Relaxed structures: In3Y on amorphous SiO2

The learned potential PET-MAD made the oxide and the electrode by melting and quenching. DFT then relaxed the atoms toward forces of 0.1 eV/Å.

A periodic stack of oxide and electrode (In33O68Si34Y11), relaxed in r2SCAN:
146
Lattice="10.5 0 0 0 10.5 0 0 0 26.5292" pbc="T T T"
O 7.565 7.787 0.259
O 5.934 5.646 0.504
Si 3.989 8.765 0.543
Si 5.729 4.096 0.912
O 7.217 3.458 1.035
O 9.892 4.161 1.032
O 7.77 10.354 0.993
Si 0.77 5.03 1.139
Si 6.473 7.021 1.168
O 5.198 8.008 1.311
O 2.082 4.154 1.499
O 3.26 9.73 1.6
Si 8.643 3.473 1.819
O 3.103 1.858 2.096
O 9.054 1.932 2.085
O 4.737 3.996 2.203
Si 8.379 0.484 2.346
O 0.516 6.13 2.299
Si 3.211 3.439 2.4
O 7.247 6.638 2.543
Si 2.963 0.362 2.69
O 9.481 9.935 2.884
O 1.471 0.105 3.227
O 8.333 4.269 3.202
O 7.237 0.69 3.479
Si 7.897 5.741 3.729
Si 0.333 6.616 3.826
Si 0.274 9.727 3.824
O 3.993 0.272 3.926
O 0.667 8.184 3.915
O 2.891 3.77 3.954
O 9.283 6.394 4.293
O 5.237 7.855 4.465
O 1.454 5.884 4.743
O 6.719 5.599 4.848
O 0.534 2.273 4.864
Si 7.1 0.708 5.096
Si 2.651 4.87 5.119
Si 5.429 6.458 5.338
O 10.408 10.255 5.326
O 4.061 5.597 5.448
Si 4.245 0.678 5.465
O 5.698 1.448 5.501
O 6.971 9.66 5.608
Si 10.05 1.271 5.745
O 8.447 1.451 5.7
Si 5.63 8.751 5.816
O 2.964 1.489 6.04
Si 1.648 2.426 6.088
O 4.443 9.77 6.261
O 2.103 3.945 6.358
O 5.787 7.36 6.694
O 0.448 1.75 7.119
In 6.879 2.69 8.982
In 7.806 10.393 9.249
Y 10.299 1.976 9.371
In 8.832 4.904 9.407
In 4.113 3.369 9.516
In 5.312 8.781 9.666
In 1.382 4.905 10.06
In 2.555 10.391 10.071
In 6.097 6.017 10.2
Y 10.248 8.439 10.165
In 2.846 7.451 10.597
In 5.265 0.937 11.178
In 8.825 6.391 11.886
In 8.989 0.584 11.955
Y 2.456 2.366 12.018
In 10.04 3.571 12.02
In 7.026 8.752 11.96
In 4.043 5.175 12.17
Y 6.936 3.572 12.333
In 1.09 9.85 12.674
Y 1.203 6.414 13.076
Y 4.255 9.211 13.344
In 6.832 0.813 14.042
In 6.362 6.336 13.954
In 4.588 2.861 14.324
Y 8.917 8.558 14.461
In 9.113 5.043 14.576
Y 9.871 1.727 14.693
In 1.658 3.87 14.936
In 2.431 0.926 14.976
In 3.603 6.321 15.143
In 1.646 8.589 15.214
In 6.103 9.075 16.063
Y 6.672 3.875 16.354
Y 0.608 6.22 16.944
In 7.939 6.864 16.92
In 7.779 0.919 17.018
In 4.753 1.18 17.046
In 10.152 9.672 17.108
In 9.608 3.492 17.236
In 3.626 4.04 17.268
In 3.483 9.027 17.446
In 5.072 6.505 17.739
Y 1.638 1.781 17.862
O 10.144 6.728 18.751
Si 0.776 9.679 19.602
O 2.067 0.363 19.931
O 1.422 2.84 20.17
Si 0.049 6.914 20.264
O 1.038 8.226 20.365
O 10.106 10.312 20.612
O 0.867 5.562 20.725
Si 2.088 1.567 21.036
Si 0.764 4.029 21.151
O 9.761 3.51 21.342
O 9.257 7.079 21.259
O 3.439 2.244 21.642
O 7.194 3.149 21.922
O 4.144 7.487 22.012
O 6.933 8.117 22.132
Si 10.257 0.255 22.151
O 1.154 1.095 22.268
Si 8.738 2.764 22.334
O 4.06 4.854 22.414
Si 8.174 7.093 22.445
O 9.015 1.209 22.525
O 1.62 3.882 22.531
Si 3.187 3.503 22.682
O 7.415 5.689 22.668
Si 5.458 8.122 22.802
Si 7.209 4.203 23.199
Si 4.003 6.299 23.168
O 10.307 9.574 23.21
O 5.124 9.613 23.325
O 8.643 3.598 23.759
O 8.921 7.479 23.837
O 5.314 6.936 23.972
O 3.544 2.977 24.161
O 5.993 3.968 24.204
O 2.788 6.216 24.23
Si 10.015 8.536 24.393
O 5.556 1.356 24.659
Si 5.004 2.849 24.831
O 0.919 7.878 24.772
Si 5.529 10.255 24.753
O 7.013 9.741 25.094
Si 1.962 6.882 25.462
O 9.456 9.255 25.737
O 4.517 9.737 25.894
O 1.121 5.765 26.277
Si 7.952 9.284 26.317
O 4.882 3.241 26.375
O 2.951 7.678 26.469

A periodic stack of oxide and electrode (In33O68Si34Y11), relaxed in r2SCAN:
146
Lattice="10.5 0 0 0 10.5 0 0 0 27.6301" pbc="T T T"
O 4.605 1.472 0.158
Si 8.935 7.554 1.002
O 7.539 8.363 1.043
O 2.498 0.283 1.14
Si 6.042 8.905 1.166
O 9.954 8.639 1.585
Si 5.133 1.335 1.674
O 5.896 10.419 1.813
O 9.192 6.189 1.864
O 5.385 7.781 2.102
O 5.751 2.763 2.235
O 0.363 0.346 2.363
O 3.492 4.405 2.506
O 1.318 6.042 2.46
Si 1.953 0.695 2.66
O 3.805 1.622 2.709
Si 9.903 9.671 2.81
Si 10.29 5.639 2.945
Si 4.37 3.171 3.079
O 10.243 4.031 3.134
Si 2.669 5.617 3.265
O 8.435 10.259 3.283
O 1.518 2.123 3.409
O 3.702 6.796 3.636
Si 5.209 7.38 3.635
O 2.503 10.064 3.727
Si 0.174 2.774 4.08
O 10.474 8.911 4.117
O 9.293 1.958 4.337
O 6.256 6.321 4.338
O 9.917 6.262 4.387
O 5.441 8.732 4.509
Si 8.338 0.679 4.644
O 4.567 3.426 4.634
O 2.122 5.144 4.685
O 6.786 1.085 5.032
Si 2.774 10.046 5.332
O 3.909 0.74 5.47
O 0.712 3.167 5.577
Si 10.369 9.326 5.676
O 9.08 10.325 5.839
Si 5.45 0.962 6.018
Si 1.591 4.449 6.022
Si 6.568 6.141 5.954
Si 9.774 6.394 5.987
O 1.284 10.08 6.04
Si 5.143 8.728 6.122
O 3.504 8.777 6.098
Si 4.582 3.716 6.236
O 8.173 6.034 6.288
O 5.686 4.879 6.466
O 10.086 7.927 6.463
O 0.458 5.461 6.685
O 5.886 7.426 6.719
O 3.038 4.043 6.753
O 5.729 10.072 6.829
O 5.257 2.351 6.856
In 3.238 1.07 9.733
In 5.441 3.477 9.734
In 9.512 1.95 9.799
In 1.994 8.996 9.965
In 10.08 7.143 10.547
In 0.78 4.113 10.835
Y 8.085 4.588 10.962
In 9.114 10.008 11.29
In 6.953 1.495 11.548
In 4.779 8.905 11.49
In 1.282 1.015 11.993
Y 2.372 6.557 12.06
In 7.407 7.471 12.081
In 5.285 5.361 12.327
Y 4.125 2.265 12.526
In 9.55 2.58 13.125
In 0.467 8.932 13.229
In 10.065 6.007 13.519
In 1.714 3.844 13.71
In 6.857 3.559 13.924
Y 6.829 9.92 13.876
In 3.379 10.03 13.947
In 4.612 7.43 14.263
Y 7.441 6.558 15.3
Y 1.142 1.094 15.454
In 5.122 1.539 15.473
Y 4.023 4.58 15.451
Y 1.774 7.778 15.731
In 9.286 9.083 15.697
In 8.406 1.508 15.756
Y 10.22 4.325 16.128
In 6.881 3.929 16.867
In 4.903 7.387 17.162
In 3.572 9.984 17.377
In 2.167 3.051 17.802
In 10.067 6.974 17.844
Y 6.82 9.955 17.805
In 0.535 9.834 18.048
In 2.298 5.862 18.137
In 9.934 2.049 18.245
In 4.674 1.991 18.449
In 8.717 4.793 19.128
Y 5.155 5.049 19.19
In 7.345 2.282 19.555
O 7.123 9.592 19.848
Si 10.302 9.061 20.442
O 6.372 7.285 20.852
O 9.012 8.138 20.962
Si 7.439 8.584 21.027
O 9.971 0.01 21.174
O 1.179 8.546 21.198
O 4.62 5.475 21.521
O 2.085 6.11 21.643
O 3.839 7.999 21.652
Si 5.139 7.039 21.869
Si 2.247 7.697 21.998
O 0.39 2.21 22.202
O 2.697 3.602 22.203
Si 3.181 5.129 22.309
Si 10.353 0.712 22.54
O 7.102 9.108 22.566
Si 1.369 3.166 23.051
O 5.683 7.133 23.382
O 0.614 4.528 23.521
O 0.926 10.401 23.512
O 2.085 7.806 23.619
O 9.186 0.607 23.723
O 3.468 5.606 23.839
Si 6.522 8.425 23.926
O 1.836 2.418 24.401
Si 2.736 6.793 24.714
Si 10.307 10.397 24.728
O 5.479 9.346 24.777
O 9.642 6.158 24.87
O 7.67 7.901 24.931
Si 0.365 5.105 25.026
O 10.016 8.916 25.289
Si 9.132 7.561 25.522
O 1.61 6.006 25.57
O 3.686 7.638 25.704
Si 1.068 2.339 25.83
O 0.153 0.983 25.891
O 0.246 3.76 25.976
Si 4.451 9.042 26.012
O 3.365 10.236 26.266
O 2.219 2.127 26.933
O 9.165 7.217 27.087
Si 3.129 0.877 27.41
O 5.319 8.888 27.363
